Relaxed point defects in CuGaTeSe (I212121)

Each is one defect in a periodic cell, named by the atoms that it adds and removes. Nearby atoms may have rearranged, and its site needn't be the most stable one. Unless it was free, the lattice is the bulk crystal's, which may come from another functional.

One interstitial H atom (Cu12Ga12HSe12Te12, charge +1), loosely relaxed in r2SCAN+rVV10:
49
Lattice="-2.8944 -8.724 -5.7419 2.8944 -8.724 5.7419 -11.5778 0 0" pbc="T T T"
Se -13.197 -8.927 -5.606
Ga -5.798 -10.22 -4.371
Cu -8.631 -7.305 -4.449
Cu -2.947 -7.251 -4.437
Ga -11.48 -10.3 -4.299
Te -7.335 -11.664 -2.864
Te -1.561 -11.667 -2.864
Te -4.259 -8.76 -2.873
Te -10.016 -8.729 -2.871
Te -7.328 -5.837 -2.854
Te -1.536 -5.842 -2.884
Ga -5.739 -13.056 -1.368
Ga -11.583 -7.295 -1.366
Ga -5.79 -7.298 -1.361
Ga -11.602 -13.093 -1.325
Cu -8.687 -10.196 -1.289
Cu -2.891 -10.182 -1.281
Cu -8.701 -4.4 -1.27
Cu -2.921 -4.414 -1.293
Se -1.473 -14.548 0.004
Se -10.132 -11.65 -0.004
Se -4.318 -11.634 0.013
Se -7.228 -8.76 -0.006
Se -1.44 -8.745 -0.007
Se -10.13 -5.87 0.002
Se -4.345 -5.865 0.001
Se -7.217 -2.962 -0.014
Se -1.481 -2.989 0.02
Se -4.326 -0.043 0.006
Se -7.143 -14.493 0.051
Cu -5.803 -10.208 1.283
Cu -0.003 -10.198 1.281
Ga -8.692 -7.34 1.341
Ga -2.873 -7.287 1.342
Cu -5.768 -4.401 1.285
Cu 0.012 -4.411 1.284
Ga -8.698 -13.097 1.352
Ga -2.906 -13.105 1.379
Te -4.399 -8.788 2.849
Te -7.212 -5.808 2.846
Te -7.142 -11.673 2.873
Te -1.35 -11.661 2.87
Te 1.32 -8.739 2.871
Te -1.353 -5.843 2.877
Cu -5.419 -6.926 4.141
Ga -8.811 -10.324 4.304
Ga -2.863 -10.215 4.401
Cu -0.017 -7.284 4.472
H -6.485 -8.249 4.808

One interstitial H atom (Cu12Ga12HSe12Te12, charge -1), loosely relaxed in r2SCAN+rVV10:
49
Lattice="-2.8944 -8.724 -5.7419 2.8944 -8.724 5.7419 -11.5778 0 0" pbc="T T T"
Ga -11.578 -10.181 -4.365
Cu -2.962 -7.362 -4.444
Cu -8.713 -7.144 -4.384
Te -4.397 -8.862 -2.987
Te -1.538 -11.63 -2.851
Te -10.019 -8.72 -2.863
Te -1.544 -5.897 -2.921
Te -7.402 -11.672 -2.784
Te -7.302 -5.763 -2.81
Ga -11.556 -13.091 -1.366
Ga -11.581 -7.286 -1.366
Ga -5.737 -7.312 -1.406
Ga -5.794 -13.084 -1.346
Cu -2.957 -10.143 -1.334
Cu -2.865 -4.424 -1.338
Cu -8.715 -4.326 -1.256
Cu -8.671 -10.138 -1.231
Se -1.418 -2.934 -0.07
Se -4.342 -17.161 -0.003
Se -7.262 -14.528 0
Se -1.422 -14.53 -0.003
Se -10.131 -11.628 -0.003
Se -4.342 -11.641 -0.004
Se -7.196 -8.712 0.026
Se -1.488 -8.708 -0.029
Se -10.129 -5.84 -0.002
Se -4.341 -5.841 -0.003
H -4.34 -2.484 -0.008
Se -10.129 -0.029 -0.002
Se -7.265 -2.935 0.067
Ga -3.222 -1.632 1.073
Cu -0.012 -10.139 1.226
Ga -2.892 -13.086 1.341
Cu -5.723 -10.145 1.33
Cu -5.821 -4.427 1.336
Cu 0.034 -4.327 1.251
Ga -8.706 -13.089 1.361
Ga -8.679 -7.287 1.361
Ga -2.946 -7.309 1.403
Te -1.286 -11.669 2.781
Te -7.146 -11.628 2.847
Te -1.38 -5.759 2.807
Te 1.336 -8.721 2.858
Te -7.139 -5.897 2.918
Te -4.285 -8.861 2.982
Ga -8.682 -10.18 4.362
Cu -5.718 -7.362 4.442
Cu 0.029 -7.145 4.38
Ga -2.573 -10.351 4.661

One interstitial H atom (Cu12Ga12HSe12Te12, charge -3), loosely relaxed in r2SCAN+rVV10:
49
Lattice="-2.8944 -8.724 -5.7419 2.8944 -8.724 5.7419 -11.5778 0 0" pbc="T T T"
Se -12.974 -8.77 -5.702
Ga -5.435 -9.952 -4.702
Cu -2.907 -7.267 -4.505
Cu -8.783 -7.312 -4.41
Ga -11.419 -10.128 -4.316
Te -12.976 -5.868 -3.076
Te -7.151 -11.449 -2.986
Te -1.507 -11.661 -2.935
Te -7.313 -5.824 -2.915
Te -4.177 -8.677 -2.787
Te -10.223 -8.559 -2.755
Cu -8.665 -10.064 -1.491
Ga -11.548 -13.066 -1.388
Ga -5.837 -13.018 -1.384
Cu -8.58 -4.203 -1.389
Cu -2.914 -10.303 -1.293
Ga -5.807 -7.286 -1.345
Cu -2.821 -4.641 -1.338
Ga -0.884 -6.309 -0.382
Se -1.439 -14.537 -0.065
Se -10.098 -11.557 -0.118
Se -9.843 -5.818 -0.121
Se -4.379 -17.392 -0.029
Se -7.223 -14.448 0.014
Se -4.349 -11.665 0.046
Se -1.525 -8.924 0.044
Se -7.198 -8.771 -0.01
Se -1.405 -3.163 -0.02
Se -7.148 -2.913 0.015
H -1.449 -0.402 -0.036
Se -4.368 -5.904 0.062
Ga -8.701 -12.965 1.328
Cu 0.004 -10.263 1.295
Cu -5.79 -10.199 1.344
Ga -8.578 -7.227 1.311
Cu 0.166 -4.549 1.252
Ga -2.849 -13.11 1.352
Ga -2.88 -7.433 1.378
Cu -5.68 -4.298 1.368
Te 1.363 -8.663 2.742
Te -1.287 -11.728 2.937
Te -7.264 -11.516 2.938
Te -7.058 -5.81 2.908
Te -1.433 -5.796 2.876
Te -4.455 -8.757 2.961
Ga -2.833 -10.197 4.39
Cu -0.03 -7.253 4.37
Cu -5.758 -7.247 4.549
Ga -8.94 -10.018 4.598

One interstitial H atom (Cu12Ga12HSe12Te12, charge -2, atomic moments summing to 0.7 μB), loosely relaxed in r2SCAN+rVV10:
49
Lattice="-2.8944 -8.724 -5.7419 2.8944 -8.724 5.7419 -11.5778 0 0" pbc="T T T"
Ga -11.591 -10.216 -4.359
Cu -2.951 -7.371 -4.441
Cu -8.753 -7.128 -4.352
Te -4.401 -8.856 -2.987
Te -10.029 -8.74 -2.863
Te -1.54 -5.903 -2.911
Te -7.365 -11.672 -2.781
Te -1.552 -11.643 -2.824
Te -7.3 -5.758 -2.803
Ga -11.536 -13.084 -1.355
Ga -11.587 -7.31 -1.352
Ga -5.722 -7.303 -1.399
Cu -2.861 -4.405 -1.357
Ga -5.811 -13.097 -1.333
Cu -2.981 -10.148 -1.33
Cu -8.743 -4.346 -1.255
Cu -8.642 -10.14 -1.243
Ga -5.477 -1.578 -1.036
Se -1.37 -2.973 -0.081
Se -4.342 -17.041 -0.004
Se -7.295 -14.542 0.007
Se -1.389 -14.542 -0.012
Se -4.342 -11.66 -0.003
Se -10.13 -11.6 -0.003
Se -7.172 -8.724 0.023
Se -1.512 -8.722 -0.026
Se -10.131 -5.869 -0.002
Se -4.342 -5.81 -0.003
H -4.341 -2.39 -0.005
Se -10.131 -0.052 -0.002
Se -7.313 -2.973 0.078
Ga -3.208 -1.578 1.027
Cu -0.041 -10.142 1.239
Ga -2.876 -13.1 1.327
Cu -5.701 -10.15 1.328
Ga -8.674 -7.31 1.346
Cu 0.061 -4.346 1.253
Ga -8.724 -13.083 1.35
Ga -2.961 -7.3 1.396
Cu -5.823 -4.406 1.355
Te -1.321 -11.675 2.773
Te -7.131 -11.643 2.822
Te -1.385 -5.753 2.802
Te 1.346 -8.739 2.858
Te -7.142 -5.904 2.908
Te -4.281 -8.856 2.982
Cu 0.07 -7.126 4.347
Ga -8.671 -10.216 4.355
Cu -5.731 -7.372 4.439

One interstitial H atom (Cu12Ga12HSe12Te12, atomic moments summing to 0.6 μB), loosely relaxed in r2SCAN+rVV10:
49
Lattice="-2.8944 -8.724 -5.7419 2.8944 -8.724 5.7419 -11.5778 0 0" pbc="T T T"
Se -13.334 -9.01 -5.543
Cu -8.63 -7.299 -4.486
Ga -11.604 -10.275 -4.357
Ga -5.798 -10.236 -4.37
Cu -2.977 -7.275 -4.393
Te -7.341 -11.667 -2.863
Te -1.549 -11.714 -2.85
Te -10.035 -8.753 -2.946
Te -7.331 -5.843 -2.866
Te -1.523 -5.844 -2.906
Te -4.283 -8.777 -2.832
Ga -5.708 -13.019 -1.367
Ga -11.536 -7.295 -1.411
Ga -11.596 -13.148 -1.337
Cu -8.72 -10.193 -1.31
Cu -2.849 -10.189 -1.288
Ga -5.825 -7.32 -1.345
Cu -8.702 -4.393 -1.288
Cu -2.964 -4.446 -1.33
Se -1.379 -8.744 -0.059
Se -1.473 -14.573 0.023
Se -7.103 -14.445 0.024
Se -10.144 -11.67 -0.013
Se -4.3 -11.589 0.034
Se -7.274 -8.775 0
Se -10.119 -5.875 0
Se -4.364 -5.882 -0.01
Se -1.552 -3.065 0.022
Se -7.25 -2.923 -0.031
Se -4.322 -0.056 -0.009
Cu -5.774 -4.366 1.248
Ga -8.675 -13.089 1.34
Cu -5.818 -10.175 1.315
Cu 0.007 -10.198 1.278
Ga -2.835 -7.305 1.296
Cu 0.002 -4.423 1.283
Ga -2.906 -13.102 1.372
Ga -8.69 -7.339 1.378
Te -4.384 -8.72 2.807
Te -7.168 -5.8 2.825
Te -1.366 -11.653 2.858
Te -7.17 -11.649 2.891
Te 1.331 -8.763 2.894
Te -1.361 -5.847 2.876
Cu -5.42 -6.942 4.216
Ga -8.83 -10.344 4.405
Ga -2.9 -10.189 4.367
Cu -0.015 -7.287 4.466
H -6.138 -8.067 4.993

As in place of one Se atom (AsCu32Ga32Se31Te32, charge -1), relaxed in r2SCAN+rVV10:
128
Lattice="-11.5778 0 11.4838 11.5778 0 11.4838 0 11.632 11.4838" pbc="T T T"
Te -1.345 0.008 2.872
Ga -2.892 1.433 4.383
Ga 2.909 1.44 4.373
Cu -0.006 4.368 4.465
Se -1.452 2.902 5.74
Ga 0.003 1.453 7.1
Te -4.26 2.91 8.612
Te 1.536 2.913 8.613
Te -1.539 5.81 8.608
Ga -5.787 4.359 10.149
Ga -0.002 4.367 10.132
Ga 5.787 4.362 10.123
Cu -8.693 1.45 10.193
Cu 8.697 1.44 10.19
Cu -2.899 1.453 10.195
Cu 2.895 1.453 10.194
Cu -2.889 7.275 10.198
Cu 2.894 7.292 10.198
As -10.13 0.128 11.486
Se -7.238 2.897 11.476
Se -1.45 2.905 11.482
Se 4.341 2.905 11.482
Se -4.332 5.823 11.484
Se 1.449 5.823 11.482
Se -1.44 8.732 11.455
Cu -5.805 1.436 12.783
Cu -0.001 1.452 12.776
Cu 5.793 1.452 12.776
Ga 2.895 4.366 12.843
Cu 0.004 7.296 12.771
Ga -2.893 4.364 12.851
Te -4.435 2.896 14.344
Te -7.147 5.814 14.347
Te -1.348 5.827 14.346
Te 1.38 8.734 14.344
Te -1.36 0.001 14.352
Te 4.431 0.004 14.353
Te -10.23 2.907 14.376
Te 1.357 2.902 14.351
Te 7.152 2.902 14.353
Te 4.433 5.817 14.356
Te -4.425 8.723 14.351
Ga -2.898 1.455 15.873
Ga 2.89 1.452 15.877
Cu -5.789 4.357 15.933
Cu -0.003 4.365 15.933
Cu 5.789 4.358 15.936
Ga -8.682 7.262 15.873
Ga -2.893 7.267 15.868
Ga 2.88 7.281 15.859
Ga 8.685 7.266 15.869
Cu -5.789 10.175 15.935
Cu 0.007 10.169 15.931
Cu 5.79 10.172 15.944
Se -7.236 2.907 17.226
Se -1.446 2.909 17.219
Se 4.346 2.902 17.225
Se -10.131 5.813 17.227
Se -4.342 5.809 17.222
Se 1.448 5.815 17.22
Se 7.236 5.81 17.224
Se -7.234 8.721 17.221
Se -1.447 8.722 17.224
Se 4.344 8.716 17.227
Se -4.342 11.623 17.224
Se 1.447 11.629 17.225
Cu -8.68 4.362 18.519
Cu -2.894 4.358 18.519
Cu 2.9 4.368 18.506
Cu 8.682 4.357 18.521
Cu -2.894 10.174 18.518
Cu 2.895 10.175 18.517
Ga -0.019 1.441 18.603
Ga 5.786 1.433 18.592
Ga -5.787 1.453 18.584
Ga -5.788 7.267 18.587
Ga -0.002 7.263 18.582
Ga 5.787 7.265 18.59
Te -4.248 2.904 20.1
Te 1.544 2.917 20.07
Te -7.332 5.815 20.097
Te -1.537 5.808 20.097
Te 4.255 5.802 20.098
Te -10.059 8.736 20.102
Te -4.256 8.73 20.094
Te 1.539 8.721 20.093
Te 7.329 8.724 20.093
Te -7.337 11.629 20.091
Te -1.536 11.626 20.094
Te 4.253 11.623 20.094
Ga 0.005 4.341 21.607
Ga -5.817 10.162 21.62
Ga 0.001 10.173 21.61
Ga 5.796 10.178 21.616
Cu -2.898 7.271 21.675
Cu 2.892 7.261 21.68
Ga -11.494 10.273 21.691
Se -1.453 2.905 22.971
Se -4.348 5.819 22.962
Se 1.448 5.803 22.967
Se -7.241 8.728 22.989
Se -1.447 8.719 22.966
Se 4.341 8.718 22.964
Se -4.348 11.627 22.96
Se 1.448 11.628 22.966
Se 7.244 11.627 22.973
Ga -8.765 10.27 24.245
Cu 0.008 1.449 24.259
Ga 2.889 4.337 24.334
Ga -2.898 4.361 24.314
Cu -5.793 7.273 24.258
Cu 0.002 7.261 24.258
Cu 5.793 7.27 24.263
Ga -2.901 10.177 24.326
Ga 2.895 10.173 24.33
Ga 8.716 10.162 24.321
Te -1.361 5.812 25.833
Te -4.433 8.716 25.838
Te 1.356 8.714 25.835
Te -7.151 11.603 25.843
Cu -0.001 10.176 27.421
Se -1.447 8.717 28.705
Se -4.343 11.629 28.707
Se 1.444 11.628 28.71
Cu -2.895 10.173 29.995
Cu 2.888 10.167 30.007
Ga 0.015 7.279 30.082
Te -1.536 11.6 31.574

Ni in place of one Cu atom (Cu11Ga12NiSe12Te12, charge +1, atomic moments summing to 1.8 μB), relaxed in r2SCAN+rVV10:
48
Lattice="-2.8944 -8.724 -5.7419 2.8944 -8.724 5.7419 -11.5778 0 0" pbc="T T T"
Se -13.013 -8.75 -5.697
Ni -2.916 -7.273 -4.554
Cu -8.673 -7.261 -4.46
Ga -5.772 -10.184 -4.417
Ga -11.544 -10.207 -4.341
Te -7.312 -11.596 -2.868
Te -1.556 -11.641 -2.863
Te -10.029 -8.709 -2.865
Te -4.215 -8.714 -2.896
Te -1.575 -5.854 -2.915
Te -7.337 -5.808 -2.871
Ga -11.552 -13.073 -1.388
Ga -5.795 -13.073 -1.365
Ga -11.593 -7.286 -1.354
Ga -5.774 -7.24 -1.366
Cu -8.685 -10.159 -1.282
Cu -2.899 -10.164 -1.282
Cu -8.69 -4.36 -1.275
Cu -2.909 -4.376 -1.304
Se -7.235 -14.534 0.001
Se -1.452 -14.502 0.012
Se -10.13 -11.625 -0.012
Se -4.352 -11.617 -0.01
Se -7.205 -8.724 -0.017
Se -1.459 -8.718 0.026
Se -10.141 -5.825 -0.013
Se -4.332 -5.814 0.022
Se -7.232 -2.915 0.003
Se -1.438 -2.93 -0.028
Se -4.339 -0.005 -0.004
Ga -8.694 -13.075 1.336
Cu -5.788 -10.182 1.297
Cu 0.011 -10.17 1.284
Ga -8.661 -7.265 1.331
Cu 0.007 -4.363 1.276
Cu -5.763 -4.337 1.301
Ga -2.923 -13.046 1.381
Ga -2.902 -7.271 1.396
Te -7.151 -11.646 2.877
Te -1.35 -11.616 2.868
Te -4.458 -8.735 2.902
Te 1.364 -8.702 2.852
Te -7.125 -5.817 2.863
Te -1.347 -5.805 2.886
Ga -8.695 -10.172 4.363
Ga -2.898 -10.183 4.39
Cu -5.808 -7.27 4.487
Cu 0.013 -7.266 4.468

Ni in place of one Cu atom (Cu11Ga12NiSe12Te12, charge +3, atomic moments summing to 1.7 μB), relaxed in r2SCAN+rVV10:
48
Lattice="-2.8944 -8.724 -5.7419 2.8944 -8.724 5.7419 -11.5778 0 0" pbc="T T T"
Se -7.232 -8.724 -5.735
Ni -2.897 -7.294 -4.567
Cu -8.666 -7.261 -4.456
Ga -5.769 -10.182 -4.411
Ga -11.539 -10.198 -4.348
Te -7.315 -11.607 -2.861
Te -1.567 -11.645 -2.867
Te -10.02 -8.713 -2.87
Te -4.213 -8.685 -2.904
Te -7.34 -5.825 -2.854
Te -1.599 -5.85 -2.915
Ga -11.568 -13.079 -1.366
Ga -5.785 -13.073 -1.36
Ga -11.603 -7.275 -1.371
Cu -8.695 -10.169 -1.284
Cu -2.889 -10.155 -1.282
Ga -5.783 -7.248 -1.33
Cu -8.693 -4.361 -1.278
Cu -2.916 -4.376 -1.295
Se -7.226 -14.547 -0.006
Se -10.135 -11.627 -0.012
Se -4.342 -11.607 -0.013
Se -7.227 -8.741 -0.003
Se -1.451 -8.722 0.019
Se -10.148 -5.815 -0.026
Se -4.328 -5.809 0.027
Se -7.23 -2.926 -0.005
Se -1.439 -2.937 -0.028
Se -10.093 -0.026 0.006
Se -1.467 -14.518 0.051
Ga -8.692 -13.086 1.329
Cu -5.787 -10.187 1.289
Cu 0.016 -10.177 1.28
Ga -8.68 -7.255 1.33
Cu 0.009 -4.366 1.269
Cu -5.763 -4.335 1.294
Ga -2.924 -13.024 1.409
Ga -2.891 -7.265 1.399
Te -7.131 -5.812 2.846
Te -7.149 -11.654 2.867
Te -1.336 -11.606 2.88
Te -4.46 -8.735 2.886
Te 1.343 -8.707 2.862
Te -1.318 -5.816 2.888
Ga -8.698 -10.169 4.356
Ga -2.902 -10.159 4.395
Cu 0.018 -7.267 4.489
Cu -5.8 -7.25 4.453

Ni in place of one Cu atom (Cu11Ga12NiSe12Te12, atomic moments summing to 0.9 μB), relaxed in r2SCAN+rVV10:
48
Lattice="-2.8944 -8.724 -5.7419 2.8944 -8.724 5.7419 -11.5778 0 0" pbc="T T T"
Se -13.064 -8.757 -5.705
Cu -8.678 -7.258 -4.457
Ni -2.822 -7.231 -4.504
Ga -11.569 -10.19 -4.363
Ga -5.76 -10.155 -4.399
Te -7.308 -11.593 -2.878
Te -1.548 -11.645 -2.858
Te -10.044 -8.71 -2.866
Te -4.191 -8.671 -2.931
Te -7.322 -5.803 -2.882
Te -1.572 -5.818 -2.851
Ga -11.583 -13.105 -1.357
Ga -5.801 -13.076 -1.364
Ga -11.59 -7.265 -1.351
Ga -5.767 -7.257 -1.389
Cu -8.692 -10.166 -1.286
Cu -2.913 -10.15 -1.305
Cu -8.685 -4.359 -1.283
Cu -2.909 -4.351 -1.265
Se -1.443 -14.578 0.016
Se -7.246 -14.535 0
Se -10.133 -11.643 -0.008
Se -4.34 -11.628 -0.018
Se -7.209 -8.722 -0.023
Se -1.459 -8.72 0.014
Se -10.122 -5.824 0.001
Se -4.342 -5.826 0.014
Se -7.233 -2.911 0.003
Se -1.44 -2.905 -0.007
Se -4.346 -0.007 -0.006
Ga -2.879 -13.077 1.346
Cu -5.781 -10.178 1.287
Cu 0.012 -10.172 1.282
Ga -8.656 -7.267 1.344
Cu 0.004 -4.362 1.28
Cu -5.764 -4.342 1.293
Ga -8.703 -13.092 1.362
Ga -2.908 -7.279 1.382
Te -7.149 -11.645 2.861
Te -1.348 -11.623 2.87
Te -4.459 -8.728 2.902
Te 1.365 -8.708 2.851
Te -7.128 -5.81 2.868
Te -1.365 -5.808 2.872
Ga -8.688 -10.183 4.359
Ga -2.896 -10.186 4.381
Cu -0.011 -7.265 4.448
Cu -5.836 -7.279 4.497

Ni in place of one Cu atom (Cu11Ga12NiSe12Te12, charge +2, atomic moments summing to 0.9 μB), relaxed in r2SCAN+rVV10:
48
Lattice="-2.8944 -8.724 -5.7419 2.8944 -8.724 5.7419 -11.5778 0 0" pbc="T T T"
Se -13.012 -8.75 -5.697
Ni -2.914 -7.274 -4.561
Cu -8.668 -7.26 -4.46
Ga -5.77 -10.179 -4.415
Ga -11.542 -10.204 -4.341
Te -7.318 -11.597 -2.866
Te -1.561 -11.644 -2.861
Te -10.021 -8.709 -2.868
Te -4.209 -8.709 -2.9
Te -1.584 -5.857 -2.915
Te -7.339 -5.811 -2.867
Ga -11.552 -13.074 -1.386
Ga -5.796 -13.069 -1.365
Ga -11.596 -7.28 -1.358
Ga -5.775 -7.242 -1.361
Cu -8.688 -10.16 -1.281
Cu -2.9 -10.163 -1.284
Cu -8.692 -4.361 -1.277
Cu -2.914 -4.379 -1.305
Se -7.234 -14.539 -0.002
Se -1.457 -14.504 0.018
Se -10.13 -11.623 -0.012
Se -4.351 -11.612 -0.012
Se -7.21 -8.73 -0.012
Se -1.457 -8.722 0.023
Se -10.14 -5.821 -0.016
Se -4.332 -5.812 0.022
Se -7.231 -2.923 0.003
Se -1.441 -2.936 -0.028
Se -4.339 -0.003 -0.003
Ga -8.694 -13.077 1.335
Cu -5.786 -10.183 1.296
Cu 0.015 -10.17 1.283
Ga -8.664 -7.26 1.333
Cu 0.01 -4.364 1.274
Cu -5.759 -4.339 1.301
Ga -2.922 -13.035 1.383
Ga -2.9 -7.269 1.396
Te -7.149 -11.647 2.874
Te -1.342 -11.613 2.869
Te -4.463 -8.735 2.903
Te 1.356 -8.704 2.858
Te -7.116 -5.82 2.86
Te -1.338 -5.808 2.885
Ga -8.697 -10.17 4.364
Ga -2.9 -10.177 4.392
Cu -5.811 -7.272 4.487
Cu 0.012 -7.267 4.473

Ni in place of one Cu atom (Cu31Ga32NiSe32Te32, charge -1), relaxed in r2SCAN+rVV10:
128
Lattice="-11.5778 0 11.4838 11.5778 0 11.4838 0 11.632 11.4838" pbc="T T T"
Te -1.296 0.047 2.817
Ga -2.878 1.417 4.362
Ga 2.872 1.491 4.364
Cu 0.014 4.345 4.437
Se 1.445 0.001 5.73
Se -1.449 2.903 5.729
Ga -0.002 1.453 7.085
Te -7.342 0.007 8.631
Te -4.255 2.914 8.606
Te 1.535 2.909 8.606
Te -1.537 5.813 8.604
Ga -5.792 4.358 10.136
Ga 0 4.363 10.125
Ga 5.793 4.366 10.128
Cu 8.7 1.446 10.211
Cu -8.707 1.467 10.216
Cu -2.899 1.456 10.192
Cu 2.895 1.452 10.19
Cu -2.889 7.276 10.195
Cu 2.896 7.274 10.192
Ga 0.021 10.214 10.162
Se -4.344 0 11.479
Se -10.189 0.09 11.527
Se -7.236 2.91 11.488
Se -1.45 2.907 11.481
Se 4.342 2.905 11.477
Se -4.338 5.82 11.481
Se 1.447 5.819 11.48
Se -1.447 8.734 11.48
Cu -5.797 1.447 12.78
Cu 0 1.454 12.774
Cu 5.798 1.46 12.777
Ga -2.896 4.364 12.849
Ga 2.897 4.362 12.839
Cu 0.001 7.28 12.774
Te -10.285 2.864 14.303
Te 4.435 5.819 14.35
Te 1.356 8.734 14.347
Te -7.167 0.004 14.353
Te -1.359 0.004 14.352
Te 4.436 0.005 14.35
Te -4.438 2.902 14.352
Te 1.358 2.902 14.352
Te 7.164 2.903 14.351
Te -7.144 5.822 14.357
Te -1.357 5.826 14.353
Te -4.435 8.719 14.355
Ga -2.898 1.455 15.874
Ga 2.896 1.451 15.873
Cu -5.789 4.367 15.94
Cu -0.002 4.364 15.936
Cu 5.795 4.355 15.928
Ga -8.681 7.265 15.876
Ga -2.901 7.275 15.874
Ga 2.887 7.277 15.858
Ga 8.687 7.262 15.86
Cu -5.793 10.175 15.939
Cu -0.02 10.199 15.919
Cu 5.78 10.185 15.931
Se -7.23 2.914 17.229
Se -1.447 2.908 17.225
Se 4.344 2.908 17.223
Se -10.133 5.806 17.216
Se -4.339 5.812 17.228
Se 1.448 5.817 17.219
Se 7.235 5.812 17.219
Se -7.24 8.727 17.229
Se -1.448 8.732 17.216
Se 4.341 8.723 17.22
Se -4.351 11.624 17.228
Cu -8.683 4.363 18.516
Cu -2.895 4.359 18.526
Cu 2.894 4.363 18.514
Cu 8.687 4.359 18.51
Cu -2.896 10.177 18.516
Cu 2.891 10.181 18.51
Ga 5.782 1.443 18.59
Ga -5.782 1.464 18.588
Ga 0.001 1.452 18.594
Ga -5.789 7.269 18.584
Ga -0.011 7.266 18.582
Ga 5.789 7.268 18.582
Te -4.239 2.906 20.113
Te 1.534 2.92 20.091
Te -7.328 5.811 20.092
Te -1.534 5.806 20.098
Te 4.251 5.81 20.093
Te -10.045 8.734 20.101
Te -4.253 8.73 20.093
Te 1.536 8.726 20.088
Te 7.325 8.727 20.094
Te -1.538 11.628 20.091
Te 4.255 11.625 20.088
Ga -0.024 4.326 21.644
Ga -5.797 10.174 21.611
Ga -0.002 10.175 21.609
Ga 5.79 10.181 21.619
Cu -2.899 7.268 21.674
Cu 2.885 7.264 21.679
Se -1.391 2.816 23.009
Se -4.336 5.811 22.965
Se 1.445 5.804 22.965
Se -7.241 8.728 22.966
Se -1.449 8.717 22.964
Se 4.337 8.717 22.964
Se 1.449 11.629 22.965
Se 7.236 11.628 22.97
Ni 0 1.456 24.267
Ga -2.859 4.32 24.293
Cu -5.788 7.27 24.253
Cu -0.001 7.258 24.258
Cu 5.789 7.27 24.26
Ga -8.717 10.22 24.294
Ga -2.898 10.175 24.324
Ga 2.896 10.173 24.332
Ga 2.872 4.344 24.354
Ga 8.707 10.195 24.353
Te -1.359 5.806 25.832
Te -4.437 8.722 25.835
Te 1.356 8.714 25.835
Cu 0 10.177 27.42
Se -1.449 8.721 28.704
Se -4.344 11.628 28.707
Se 1.448 11.627 28.709
Cu -2.893 10.177 29.999
Cu 2.896 10.182 30.012
Ga 0.011 7.274 30.068
Te -1.536 11.62 31.575

Au in place of one Cu atom (AuCu31Ga32Se32Te32), relaxed in r2SCAN+rVV10:
128
Lattice="-11.5778 0 11.4838 11.5778 0 11.4838 0 11.632 11.4838" pbc="T T T"
Ga -2.909 1.458 4.399
Ga 2.911 1.45 4.399
Cu -0.037 4.406 4.496
Se -4.351 0.003 5.747
Se 1.451 0.002 5.742
Se -1.452 2.907 5.746
Ga 0.001 1.455 7.106
Te -4.252 2.915 8.614
Te 1.537 2.916 8.612
Te -1.544 5.817 8.615
Ga -5.787 4.365 10.132
Ga -0.002 4.366 10.13
Ga 5.781 4.367 10.128
Ga -0.002 10.16 10.119
Cu 8.638 1.441 10.169
Cu -8.644 1.475 10.164
Cu -2.892 1.457 10.194
Cu 2.89 1.458 10.196
Cu -2.898 7.279 10.2
Cu 2.894 7.27 10.19
Se -4.337 0.001 11.479
Se 1.447 0.002 11.484
Se 7.228 0.002 11.49
Se -7.232 2.909 11.488
Se -1.447 2.908 11.483
Se 4.337 2.908 11.481
Se -4.339 5.82 11.483
Se 1.449 5.82 11.481
Se -1.448 8.724 11.488
Cu -5.779 1.457 12.774
Cu 0.001 1.456 12.776
Cu 5.78 1.457 12.78
Ga -2.891 4.364 12.847
Ga 2.893 4.364 12.846
Cu 0.002 7.272 12.777
Te -7.148 0.007 14.341
Te 7.146 2.905 14.348
Te 1.366 8.718 14.347
Te -1.357 0.007 14.353
Te 4.428 0.006 14.358
Te -4.431 2.906 14.355
Te 1.355 2.905 14.354
Te -10.149 3.013 14.447
Te -7.127 5.84 14.361
Te -1.354 5.824 14.356
Te 4.433 5.819 14.356
Te -4.45 8.708 14.361
Te -1.42 11.545 14.434
Ga -2.895 1.454 15.875
Ga 2.892 1.457 15.877
Cu -5.789 4.363 15.939
Cu -0.001 4.365 15.939
Cu 5.789 4.361 15.938
Ga -8.685 7.274 15.875
Ga -2.895 7.27 15.874
Ga 2.896 7.269 15.873
Ga 8.678 7.277 15.874
Cu -5.793 10.183 15.942
Cu 5.783 10.188 15.936
Cu 0.029 10.147 15.968
Se 1.444 -0.001 17.227
Se -7.225 2.906 17.231
Se -1.446 2.91 17.226
Se 4.34 2.912 17.229
Se -10.131 5.825 17.238
Se -4.342 5.813 17.225
Se 1.448 5.815 17.225
Se 7.234 5.815 17.225
Se -7.237 8.729 17.227
Se -1.446 8.719 17.232
Se 4.343 8.729 17.223
Cu -8.681 4.359 18.516
Cu -2.891 4.366 18.515
Cu 2.892 4.363 18.522
Cu 8.682 4.367 18.52
Cu -2.893 10.182 18.515
Cu 2.896 10.18 18.518
Ga -5.789 1.452 18.587
Ga -0.001 1.455 18.59
Ga 5.791 1.458 18.586
Ga -5.789 7.27 18.585
Ga 0.005 7.274 18.585
Ga 5.788 7.272 18.587
Te -4.263 2.921 20.082
Te 1.532 2.916 20.102
Te -7.33 5.813 20.088
Te -1.538 5.827 20.081
Te 4.25 5.812 20.096
Te -10.044 8.72 20.085
Te -4.246 8.728 20.087
Te 1.541 8.73 20.096
Te 7.325 8.734 20.097
Te -7.314 11.623 20.08
Te -1.537 11.626 20.094
Te 4.249 11.63 20.097
Ga -0.007 4.384 21.601
Ga -5.781 10.176 21.608
Ga 0 10.177 21.615
Ga 5.783 10.179 21.617
Cu -2.896 7.274 21.676
Cu 2.89 7.269 21.681
Se -1.544 2.979 22.885
Se -10.031 11.559 22.881
Se -4.361 5.839 22.96
Se 1.445 5.818 22.971
Se -7.214 8.7 22.956
Se -1.449 8.721 22.965
Se 4.336 8.722 22.966
Au 0.02 1.466 24.289
Ga -2.924 4.394 24.325
Ga 2.923 4.389 24.328
Cu -5.788 7.271 24.272
Cu -0.001 7.273 24.262
Cu 5.791 7.275 24.251
Ga -8.651 10.143 24.319
Ga -2.893 10.179 24.329
Ga 2.892 10.178 24.332
Ga 8.657 10.159 24.329
Te -1.367 5.827 25.834
Te -4.436 8.727 25.839
Te 1.352 8.72 25.841
Cu -0.004 10.182 27.424
Se -1.45 8.728 28.711
Se -4.342 11.63 28.71
Cu -2.893 10.183 30.006
Cu 2.891 10.178 30
Ga -0.005 7.271 30.071
Te -1.538 11.631 31.588
